Relaxed structures from a DFT study of the reaction Cl* + H* → HCl(g) (recombinative desorption) at the two atoms of the upper terrace's last dimer (Si-Cl and Si-H) on otherwise clean Si(001)-2×1 with rebonded SB steps

They can include metastable forms and reference structures, such as a clean host or a free molecule. Learned potentials proposed many of the starting structures, and made any amorphous part.

A slab (ClH65Si204), relaxed in r2SCAN+rVV10 with the first 128 atoms held:
270
Lattice="15.3748 0 0 0 30.7495 0 0 0 22.5" pbc="T T F"
H 1.922 0.789 6
H 5.766 0.789 6
H 9.609 0.789 6
H 13.453 0.789 6
H 1.922 3.055 6
H 5.766 3.055 6
H 9.609 3.055 6
H 13.453 3.055 6
H 1.922 4.633 6
H 5.766 4.633 6
H 9.609 4.633 6
H 13.453 4.633 6
H 1.922 6.899 6
H 5.766 6.899 6
H 9.609 6.899 6
H 13.453 6.899 6
H 1.922 8.476 6
H 5.766 8.476 6
H 9.609 8.476 6
H 13.453 8.476 6
H 1.922 10.742 6
H 5.766 10.742 6
H 9.609 10.742 6
H 13.453 10.742 6
H 1.922 12.32 6
H 5.766 12.32 6
H 9.609 12.32 6
H 13.453 12.32 6
H 1.922 14.586 6
H 5.766 14.586 6
H 9.609 14.586 6
H 13.453 14.586 6
H 1.922 16.164 6
H 5.766 16.164 6
H 9.609 16.164 6
H 13.453 16.164 6
H 1.922 18.43 6
H 5.766 18.43 6
H 9.609 18.43 6
H 13.453 18.43 6
H 1.922 20.007 6
H 5.766 20.007 6
H 9.609 20.007 6
H 13.453 20.007 6
H 1.922 22.273 6
H 5.766 22.273 6
H 9.609 22.273 6
H 13.453 22.273 6
H 1.922 23.851 6
H 5.766 23.851 6
H 9.609 23.851 6
H 13.453 23.851 6
H 1.922 26.117 6
H 5.766 26.117 6
H 9.609 26.117 6
H 13.453 26.117 6
H 1.922 27.695 6
H 5.766 27.695 6
H 9.609 27.695 6
H 13.453 27.695 6
H 1.922 29.961 6
H 5.766 29.961 6
H 9.609 29.961 6
H 13.453 29.961 6
Si 1.922 1.922 6.968
Si 5.766 1.922 6.968
Si 9.609 1.922 6.968
Si 13.453 1.922 6.968
Si 1.922 5.766 6.968
Si 5.766 5.766 6.968
Si 9.609 5.766 6.968
Si 13.453 5.766 6.968
Si 1.922 9.609 6.968
Si 5.766 9.609 6.968
Si 9.609 9.609 6.968
Si 13.453 9.609 6.968
Si 1.922 13.453 6.968
Si 5.766 13.453 6.968
Si 9.609 13.453 6.968
Si 13.453 13.453 6.968
Si 1.922 17.297 6.968
Si 5.766 17.297 6.968
Si 9.609 17.297 6.968
Si 13.453 17.297 6.968
Si 1.922 21.14 6.968
Si 5.766 21.14 6.968
Si 9.609 21.14 6.968
Si 13.453 21.14 6.968
Si 1.922 24.984 6.968
Si 5.766 24.984 6.968
Si 9.609 24.984 6.968
Si 13.453 24.984 6.968
Si 1.922 28.828 6.968
Si 5.766 28.828 6.968
Si 9.609 28.828 6.968
Si 13.453 28.828 6.968
Si 0 1.922 8.327
Si 3.844 1.922 8.327
Si 7.687 1.922 8.327
Si 11.531 1.922 8.327
Si 0 5.766 8.327
Si 3.844 5.766 8.327
Si 7.687 5.766 8.327
Si 11.531 5.766 8.327
Si 0 9.609 8.327
Si 3.844 9.609 8.327
Si 7.687 9.609 8.327
Si 11.531 9.609 8.327
Si 0 13.453 8.327
Si 3.844 13.453 8.327
Si 7.687 13.453 8.327
Si 11.531 13.453 8.327
Si 0 17.297 8.327
Si 3.844 17.297 8.327
Si 7.687 17.297 8.327
Si 11.531 17.297 8.327
Si 0 21.14 8.327
Si 3.844 21.14 8.327
Si 7.687 21.14 8.327
Si 11.531 21.14 8.327
Si 0 24.984 8.327
Si 3.844 24.984 8.327
Si 7.687 24.984 8.327
Si 11.531 24.984 8.327
Si 0 28.828 8.327
Si 3.844 28.828 8.327
Si 7.687 28.828 8.327
Si 11.531 28.828 8.327
Si -0.001 3.834 9.616
Si 7.687 3.834 9.616
Si 3.842 3.854 9.615
Si 11.53 3.854 9.615
Si 3.88 11.514 9.617
Si 7.68 11.526 9.612
Si 11.56 11.516 9.631
Si 15.373 11.53 9.619
Si 0.013 26.908 9.617
Si 3.891 26.923 9.619
Si 7.7 26.907 9.619
Si 11.578 26.923 9.619
Si 3.852 15.377 9.672
Si 7.656 15.375 9.668
Si 11.556 15.379 9.662
Si 15.347 15.376 9.669
Si 3.872 19.219 9.715
Si 7.66 19.216 9.714
Si 11.563 19.217 9.718
Si 15.342 19.216 9.712
Si 3.851 23.06 9.675
Si 7.651 23.063 9.671
Si 11.538 23.06 9.675
Si 15.339 23.062 9.671
Si 3.839 7.709 9.782
Si 7.688 7.705 9.797
Si 11.533 7.708 9.781
Si 15.37 7.706 9.799
Si 3.84 30.736 9.793
Si 7.685 30.724 9.783
Si 11.528 30.736 9.792
Si 15.372 30.724 9.783
Si 1.921 3.844 10.939
Si 5.764 3.844 10.938
Si 9.609 3.843 10.939
Si 13.451 3.845 10.939
Si 1.944 11.491 10.881
Si 9.605 11.48 10.89
Si 9.611 15.36 10.939
Si 1.955 26.946 10.886
Si 9.642 26.94 10.888
Si 5.79 11.57 10.969
Si 13.479 11.57 10.982
Si 1.909 15.357 10.965
Si 1.917 19.218 11.012
Si 9.608 19.201 11.02
Si 1.904 23.08 10.965
Si 9.589 23.071 10.965
Si 5.804 26.867 10.973
Si 13.49 26.866 10.97
Si 5.75 15.409 11.072
Si 13.446 15.414 11.074
Si 5.747 23.027 11.08
Si 13.434 23.023 11.079
Si 1.922 7.737 11.23
Si 5.757 7.746 11.226
Si 9.619 7.732 11.226
Si 13.442 7.759 11.238
Si 5.767 19.222 11.181
Si 13.455 19.211 11.189
Si 1.911 30.702 11.228
Si 5.768 30.688 11.226
Si 9.599 30.7 11.227
Si 13.455 30.687 11.226
Si 1.924 13.386 12.199
Si 9.63 13.392 12.16
Si 9.618 25.042 12.205
Si 1.924 25.05 12.203
Si 9.61 17.245 12.312
Si 1.903 17.267 12.315
Si 1.9 21.169 12.312
Si 9.59 21.159 12.316
Si 5.732 13.457 12.354
Si 13.409 13.462 12.351
Si 5.732 24.984 12.361
Si 13.423 24.983 12.354
Si 1.812 2.01 12.457
Si 5.865 2.003 12.453
Si 9.5 2.008 12.457
Si 13.554 2.002 12.453
Si 2.028 5.679 12.457
Si 5.656 5.683 12.456
Si 9.718 5.676 12.458
Si 13.343 5.687 12.456
Si 2.006 9.799 12.534
Si 9.732 9.784 12.539
Si 5.763 17.255 12.547
Si 1.998 28.644 12.537
Si 9.69 28.642 12.539
Si 5.656 9.807 12.551
Si 13.338 9.821 12.578
Si 13.455 17.248 12.57
Si 5.771 21.183 12.562
Si 13.465 21.176 12.557
Si 5.662 28.628 12.555
Si 13.348 28.625 12.553
Si 3.84 2.902 13.192
Si 11.529 2.9 13.192
Si 7.685 4.788 13.187
Si 15.371 4.789 13.188
Si 7.709 10.665 13.3
Si 15.368 10.704 13.347
Si 7.683 27.736 13.347
Si 15.368 27.731 13.347
Si 7.739 13.129 13.53
Si 3.8 12.939 13.612
Si 11.451 13.048 13.594
Si 0.029 13.161 13.56
Si 0.035 25.277 13.572
Si 7.726 25.276 13.568
Si 3.799 25.505 13.616
Si 11.492 25.49 13.615
Si 0.105 17.094 13.837
Si 3.741 17.128 13.804
Si 7.79 17.121 13.801
Si 11.424 17.076 13.819
Si 0.105 21.34 13.836
Si 3.738 21.313 13.799
Si 7.792 21.348 13.838
Si 11.432 21.272 13.793
Si 7.681 2.56 13.899
Si 15.368 2.56 13.9
Si 3.843 5.13 13.907
Si 11.532 5.127 13.907
Si 3.814 10.451 13.988
Si 11.504 10.519 14.007
Si 3.812 27.995 13.985
Si 11.503 27.991 13.99
Si 2.874 14.948 14.413
Si 2.861 23.495 14.404
Si 10.587 23.466 14.415
Si 2.92 19.221 14.563
Si 10.665 19.18 14.63
Si 8.439 19.22 14.728
Si 0.696 19.218 14.784
Si 8.411 15.009 14.909
Si 10.835 14.974 14.913
Si 0.65 15.016 15.019
Si 0.64 23.418 15.034
Si 8.36 23.416 15.008
H 11.276 15.014 16.337
Cl 7.677 15.016 16.853

A slab (ClH65Si204), relaxed in r2SCAN+rVV10 with the first 128 atoms held:
270
Lattice="15.3748 0 0 0 30.7495 0 0 0 22.5" pbc="T T F"
H 1.922 0.789 6
H 5.766 0.789 6
H 9.609 0.789 6
H 13.453 0.789 6
H 1.922 3.055 6
H 5.766 3.055 6
H 9.609 3.055 6
H 13.453 3.055 6
H 1.922 4.633 6
H 5.766 4.633 6
H 9.609 4.633 6
H 13.453 4.633 6
H 1.922 6.899 6
H 5.766 6.899 6
H 9.609 6.899 6
H 13.453 6.899 6
H 1.922 8.476 6
H 5.766 8.476 6
H 9.609 8.476 6
H 13.453 8.476 6
H 1.922 10.742 6
H 5.766 10.742 6
H 9.609 10.742 6
H 13.453 10.742 6
H 1.922 12.32 6
H 5.766 12.32 6
H 9.609 12.32 6
H 13.453 12.32 6
H 1.922 14.586 6
H 5.766 14.586 6
H 9.609 14.586 6
H 13.453 14.586 6
H 1.922 16.164 6
H 5.766 16.164 6
H 9.609 16.164 6
H 13.453 16.164 6
H 1.922 18.43 6
H 5.766 18.43 6
H 9.609 18.43 6
H 13.453 18.43 6
H 1.922 20.007 6
H 5.766 20.007 6
H 9.609 20.007 6
H 13.453 20.007 6
H 1.922 22.273 6
H 5.766 22.273 6
H 9.609 22.273 6
H 13.453 22.273 6
H 1.922 23.851 6
H 5.766 23.851 6
H 9.609 23.851 6
H 13.453 23.851 6
H 1.922 26.117 6
H 5.766 26.117 6
H 9.609 26.117 6
H 13.453 26.117 6
H 1.922 27.695 6
H 5.766 27.695 6
H 9.609 27.695 6
H 13.453 27.695 6
H 1.922 29.961 6
H 5.766 29.961 6
H 9.609 29.961 6
H 13.453 29.961 6
Si 1.922 1.922 6.968
Si 5.766 1.922 6.968
Si 9.609 1.922 6.968
Si 13.453 1.922 6.968
Si 1.922 5.766 6.968
Si 5.766 5.766 6.968
Si 9.609 5.766 6.968
Si 13.453 5.766 6.968
Si 1.922 9.609 6.968
Si 5.766 9.609 6.968
Si 9.609 9.609 6.968
Si 13.453 9.609 6.968
Si 1.922 13.453 6.968
Si 5.766 13.453 6.968
Si 9.609 13.453 6.968
Si 13.453 13.453 6.968
Si 1.922 17.297 6.968
Si 5.766 17.297 6.968
Si 9.609 17.297 6.968
Si 13.453 17.297 6.968
Si 1.922 21.14 6.968
Si 5.766 21.14 6.968
Si 9.609 21.14 6.968
Si 13.453 21.14 6.968
Si 1.922 24.984 6.968
Si 5.766 24.984 6.968
Si 9.609 24.984 6.968
Si 13.453 24.984 6.968
Si 1.922 28.828 6.968
Si 5.766 28.828 6.968
Si 9.609 28.828 6.968
Si 13.453 28.828 6.968
Si 0 1.922 8.327
Si 3.844 1.922 8.327
Si 7.687 1.922 8.327
Si 11.531 1.922 8.327
Si 0 5.766 8.327
Si 3.844 5.766 8.327
Si 7.687 5.766 8.327
Si 11.531 5.766 8.327
Si 0 9.609 8.327
Si 3.844 9.609 8.327
Si 7.687 9.609 8.327
Si 11.531 9.609 8.327
Si 0 13.453 8.327
Si 3.844 13.453 8.327
Si 7.687 13.453 8.327
Si 11.531 13.453 8.327
Si 0 17.297 8.327
Si 3.844 17.297 8.327
Si 7.687 17.297 8.327
Si 11.531 17.297 8.327
Si 0 21.14 8.327
Si 3.844 21.14 8.327
Si 7.687 21.14 8.327
Si 11.531 21.14 8.327
Si 0 24.984 8.327
Si 3.844 24.984 8.327
Si 7.687 24.984 8.327
Si 11.531 24.984 8.327
Si 0 28.828 8.327
Si 3.844 28.828 8.327
Si 7.687 28.828 8.327
Si 11.531 28.828 8.327
Si 3.845 3.834 9.616
Si 11.532 3.834 9.616
Si 0.002 3.854 9.615
Si 7.688 3.854 9.615
Si 3.843 11.53 9.619
Si 7.654 11.516 9.629
Si 11.534 11.527 9.613
Si 15.336 11.514 9.617
Si 3.832 26.907 9.618
Si 7.641 26.923 9.619
Si 11.518 26.907 9.618
Si 15.328 26.923 9.619
Si 3.872 15.376 9.668
Si 7.664 15.379 9.663
Si 11.565 15.375 9.666
Si 15.367 15.377 9.672
Si 3.876 19.217 9.712
Si 7.657 19.217 9.719
Si 11.56 19.216 9.713
Si 15.346 19.219 9.716
Si 3.88 23.062 9.672
Si 7.682 23.06 9.675
Si 11.566 23.063 9.671
Si 15.367 23.06 9.674
Si 0.004 7.709 9.782
Si 3.849 7.706 9.799
Si 7.686 7.708 9.781
Si 11.531 7.705 9.796
Si 0.004 30.737 9.793
Si 3.846 30.724 9.783
Si 7.691 30.736 9.793
Si 11.534 30.724 9.783
Si 1.923 3.845 10.939
Si 5.767 3.845 10.939
Si 9.61 3.843 10.939
Si 13.455 3.843 10.938
Si 1.898 11.491 10.882
Si 9.607 11.482 10.89
Si 9.613 15.359 10.936
Si 1.89 26.946 10.886
Si 9.578 26.938 10.887
Si 5.737 11.571 10.981
Si 13.425 11.569 10.97
Si 1.935 15.358 10.965
Si 1.928 19.218 11.013
Si 9.612 19.201 11.02
Si 1.939 23.08 10.964
Si 9.628 23.069 10.967
Si 5.729 26.866 10.972
Si 13.415 26.867 10.971
Si 5.773 15.413 11.073
Si 13.47 15.41 11.072
Si 5.785 23.025 11.081
Si 13.47 23.027 11.079
Si 1.922 7.737 11.229
Si 9.602 7.733 11.226
Si 13.461 7.747 11.227
Si 5.777 7.758 11.236
Si 5.762 19.214 11.19
Si 13.451 19.219 11.182
Si 1.933 30.703 11.228
Si 5.763 30.688 11.226
Si 9.62 30.701 11.228
Si 13.451 30.688 11.226
Si 1.921 13.386 12.2
Si 9.592 13.393 12.159
Si 9.603 25.042 12.203
Si 1.917 25.05 12.204
Si 9.616 17.242 12.309
Si 1.942 17.267 12.317
Si 1.942 21.17 12.314
Si 9.627 21.157 12.321
Si 5.809 13.462 12.353
Si 13.486 13.456 12.353
Si 5.796 24.983 12.36
Si 13.484 24.985 12.359
Si 2.032 2.011 12.457
Si 5.665 2.003 12.454
Si 9.718 2.009 12.457
Si 13.353 2.003 12.454
Si 1.815 5.679 12.457
Si 5.876 5.687 12.456
Si 9.5 5.677 12.458
Si 13.563 5.683 12.456
Si 1.84 9.798 12.533
Si 9.494 9.785 12.54
Si 1.844 28.646 12.537
Si 9.533 28.642 12.538
Si 5.883 9.819 12.575
Si 13.562 9.807 12.553
Si 5.761 17.249 12.565
Si 13.451 17.254 12.551
Si 5.755 21.18 12.561
Si 13.445 21.181 12.559
Si 5.868 28.627 12.553
Si 13.555 28.627 12.552
Si 0.003 2.902 13.192
Si 7.69 2.901 13.192
Si 3.848 4.789 13.188
Si 11.533 4.789 13.187
Si 3.853 10.702 13.346
Si 11.514 10.674 13.308
Si 3.849 27.733 13.347
Si 11.537 27.733 13.351
Si 11.48 13.145 13.533
Si 0.044 12.936 13.609
Si 7.767 13.035 13.59
Si 3.815 13.16 13.562
Si 3.805 25.279 13.572
Si 11.492 25.275 13.571
Si 0.041 25.507 13.614
Si 7.732 25.489 13.615
Si 0.1 17.123 13.804
Si 3.74 17.093 13.839
Si 7.794 17.079 13.805
Si 11.425 17.117 13.812
Si 0.1 21.317 13.8
Si 3.737 21.344 13.838
Si 7.786 21.282 13.803
Si 11.427 21.347 13.838
Si 3.85 2.561 13.901
Si 11.537 2.561 13.9
Si 0.001 5.13 13.907
Si 7.687 5.129 13.908
Si 0.031 10.449 13.986
Si 7.717 10.511 14.005
Si 0.03 27.997 13.983
Si 7.718 27.986 13.978
Si 0.971 14.944 14.41
Si 0.969 23.497 14.409
Si 8.649 23.471 14.415
Si 0.926 19.221 14.547
Si 8.566 19.181 14.604
Si 3.149 19.219 14.782
Si 10.79 19.221 14.753
Si 8.396 14.967 14.89
Si 10.82 15.012 14.924
Si 3.193 15.014 15.018
Si 3.192 23.421 15.03
Si 10.873 23.416 15.021
H 11.297 15.006 16.337
Cl 7.694 15.015 16.849

A slab (ClH65Si204), relaxed in r2SCAN+rVV10 with the first 128 atoms held:
270
Lattice="15.3748 0 0 0 30.7495 0 0 0 25" pbc="T T F"
H 1.922 0.789 6
H 5.766 0.789 6
H 9.609 0.789 6
H 13.453 0.789 6
H 1.922 3.055 6
H 5.766 3.055 6
H 9.609 3.055 6
H 13.453 3.055 6
H 1.922 4.633 6
H 5.766 4.633 6
H 9.609 4.633 6
H 13.453 4.633 6
H 1.922 6.899 6
H 5.766 6.899 6
H 9.609 6.899 6
H 13.453 6.899 6
H 1.922 8.476 6
H 5.766 8.476 6
H 9.609 8.476 6
H 13.453 8.476 6
H 1.922 10.742 6
H 5.766 10.742 6
H 9.609 10.742 6
H 13.453 10.742 6
H 1.922 12.32 6
H 5.766 12.32 6
H 9.609 12.32 6
H 13.453 12.32 6
H 1.922 14.586 6
H 5.766 14.586 6
H 9.609 14.586 6
H 13.453 14.586 6
H 1.922 16.164 6
H 5.766 16.164 6
H 9.609 16.164 6
H 13.453 16.164 6
H 1.922 18.43 6
H 5.766 18.43 6
H 9.609 18.43 6
H 13.453 18.43 6
H 1.922 20.007 6
H 5.766 20.007 6
H 9.609 20.007 6
H 13.453 20.007 6
H 1.922 22.273 6
H 5.766 22.273 6
H 9.609 22.273 6
H 13.453 22.273 6
H 1.922 23.851 6
H 5.766 23.851 6
H 9.609 23.851 6
H 13.453 23.851 6
H 1.922 26.117 6
H 5.766 26.117 6
H 9.609 26.117 6
H 13.453 26.117 6
H 1.922 27.695 6
H 5.766 27.695 6
H 9.609 27.695 6
H 13.453 27.695 6
H 1.922 29.961 6
H 5.766 29.961 6
H 9.609 29.961 6
H 13.453 29.961 6
Si 1.922 1.922 6.968
Si 5.766 1.922 6.968
Si 9.609 1.922 6.968
Si 13.453 1.922 6.968
Si 1.922 5.766 6.968
Si 5.766 5.766 6.968
Si 9.609 5.766 6.968
Si 13.453 5.766 6.968
Si 1.922 9.609 6.968
Si 5.766 9.609 6.968
Si 9.609 9.609 6.968
Si 13.453 9.609 6.968
Si 1.922 13.453 6.968
Si 5.766 13.453 6.968
Si 9.609 13.453 6.968
Si 13.453 13.453 6.968
Si 1.922 17.297 6.968
Si 5.766 17.297 6.968
Si 9.609 17.297 6.968
Si 13.453 17.297 6.968
Si 1.922 21.14 6.968
Si 5.766 21.14 6.968
Si 9.609 21.14 6.968
Si 13.453 21.14 6.968
Si 1.922 24.984 6.968
Si 5.766 24.984 6.968
Si 9.609 24.984 6.968
Si 13.453 24.984 6.968
Si 1.922 28.828 6.968
Si 5.766 28.828 6.968
Si 9.609 28.828 6.968
Si 13.453 28.828 6.968
Si 0 1.922 8.327
Si 3.844 1.922 8.327
Si 7.687 1.922 8.327
Si 11.531 1.922 8.327
Si 0 5.766 8.327
Si 3.844 5.766 8.327
Si 7.687 5.766 8.327
Si 11.531 5.766 8.327
Si 0 9.609 8.327
Si 3.844 9.609 8.327
Si 7.687 9.609 8.327
Si 11.531 9.609 8.327
Si 0 13.453 8.327
Si 3.844 13.453 8.327
Si 7.687 13.453 8.327
Si 11.531 13.453 8.327
Si 0 17.297 8.327
Si 3.844 17.297 8.327
Si 7.687 17.297 8.327
Si 11.531 17.297 8.327
Si 0 21.14 8.327
Si 3.844 21.14 8.327
Si 7.687 21.14 8.327
Si 11.531 21.14 8.327
Si 0 24.984 8.327
Si 3.844 24.984 8.327
Si 7.687 24.984 8.327
Si 11.531 24.984 8.327
Si 0 28.828 8.327
Si 3.844 28.828 8.327
Si 7.687 28.828 8.327
Si 11.531 28.828 8.327
Si 7.687 3.834 9.616
Si 15.373 3.834 9.616
Si 3.842 3.854 9.615
Si 11.53 3.854 9.614
Si 3.879 11.514 9.616
Si 7.68 11.526 9.612
Si 11.56 11.516 9.631
Si 15.372 11.53 9.619
Si 0.012 26.908 9.618
Si 3.89 26.923 9.618
Si 7.7 26.907 9.618
Si 11.577 26.923 9.619
Si 3.853 15.377 9.671
Si 7.657 15.375 9.668
Si 11.557 15.379 9.662
Si 15.347 15.376 9.668
Si 3.871 19.219 9.715
Si 7.659 19.216 9.714
Si 11.562 19.217 9.718
Si 15.342 19.216 9.712
Si 3.851 23.06 9.675
Si 7.652 23.063 9.672
Si 11.538 23.06 9.674
Si 15.339 23.062 9.671
Si 3.839 7.709 9.781
Si 7.688 7.706 9.797
Si 11.533 7.708 9.781
Si 15.369 7.706 9.799
Si 3.84 30.736 9.793
Si 7.685 30.724 9.784
Si 11.528 30.736 9.793
Si 15.372 30.724 9.783
Si 1.92 3.844 10.939
Si 5.764 3.843 10.938
Si 9.611 3.844 10.939
Si 13.45 3.846 10.939
Si 1.943 11.492 10.881
Si 9.604 11.48 10.892
Si 9.612 15.359 10.938
Si 1.954 26.945 10.886
Si 9.641 26.94 10.888
Si 5.789 11.571 10.968
Si 13.479 11.57 10.982
Si 1.91 15.358 10.964
Si 1.916 19.218 11.012
Si 9.607 19.201 11.02
Si 1.904 23.079 10.964
Si 9.591 23.07 10.966
Si 5.803 26.865 10.971
Si 13.49 26.867 10.971
Si 5.75 15.41 11.072
Si 13.447 15.414 11.074
Si 5.748 23.026 11.081
Si 13.434 23.024 11.08
Si 1.922 7.738 11.229
Si 5.757 7.747 11.225
Si 9.619 7.733 11.226
Si 13.442 7.759 11.238
Si 5.766 19.221 11.182
Si 13.455 19.211 11.19
Si 1.911 30.702 11.228
Si 5.768 30.687 11.227
Si 9.599 30.7 11.228
Si 13.455 30.687 11.226
Si 1.923 13.387 12.198
Si 9.631 13.393 12.16
Si 1.923 25.049 12.202
Si 9.618 25.042 12.205
Si 9.611 17.243 12.311
Si 1.903 17.267 12.316
Si 1.9 21.17 12.313
Si 9.591 21.158 12.318
Si 5.732 13.457 12.354
Si 13.408 13.462 12.351
Si 5.732 24.983 12.36
Si 13.423 24.983 12.356
Si 1.812 2.01 12.457
Si 5.865 2.003 12.455
Si 9.503 2.009 12.456
Si 13.553 2.003 12.452
Si 2.026 5.679 12.456
Si 5.657 5.685 12.454
Si 9.722 5.677 12.458
Si 13.341 5.687 12.457
Si 2.004 9.799 12.532
Si 5.657 9.808 12.549
Si 9.734 9.784 12.542
Si 5.764 17.256 12.548
Si 1.996 28.644 12.536
Si 9.689 28.642 12.539
Si 13.336 9.822 12.579
Si 13.456 17.247 12.57
Si 5.772 21.181 12.562
Si 13.465 21.177 12.558
Si 5.662 28.625 12.551
Si 13.349 28.626 12.553
Si 3.84 2.9 13.193
Si 11.53 2.904 13.192
Si 7.687 4.795 13.186
Si 15.369 4.79 13.188
Si 7.71 10.666 13.299
Si 15.367 10.705 13.346
Si 7.682 27.733 13.347
Si 15.368 27.731 13.35
Si 7.739 13.131 13.529
Si 3.799 12.938 13.61
Si 11.452 13.046 13.595
Si 0.029 13.163 13.56
Si 0.036 25.277 13.573
Si 7.726 25.275 13.569
Si 3.798 25.503 13.614
Si 11.491 25.491 13.615
Si 0.106 17.095 13.837
Si 3.743 17.124 13.805
Si 7.793 17.128 13.801
Si 11.426 17.071 13.819
Si 0.106 21.338 13.837
Si 3.739 21.315 13.801
Si 7.792 21.34 13.838
Si 11.433 21.276 13.797
Si 7.683 2.567 13.892
Si 15.367 2.561 13.899
Si 3.843 5.128 13.9
Si 11.533 5.131 13.915
Si 3.814 10.452 13.982
Si 11.505 10.518 14.014
Si 3.812 27.993 13.977
Si 11.503 27.99 13.987
Si 2.87 14.945 14.413
Si 2.861 23.495 14.406
Si 10.584 23.468 14.413
Si 2.911 19.22 14.548
Si 10.647 19.178 14.601
Si 0.689 19.217 14.798
Si 8.423 19.219 14.77
Si 8.409 15.013 14.908
Si 10.833 14.971 14.914
Si 0.647 15.016 15.025
Si 0.64 23.417 15.036
Si 8.358 23.412 15.003
H 11.276 15.013 16.338
Cl 7.674 15.019 16.852
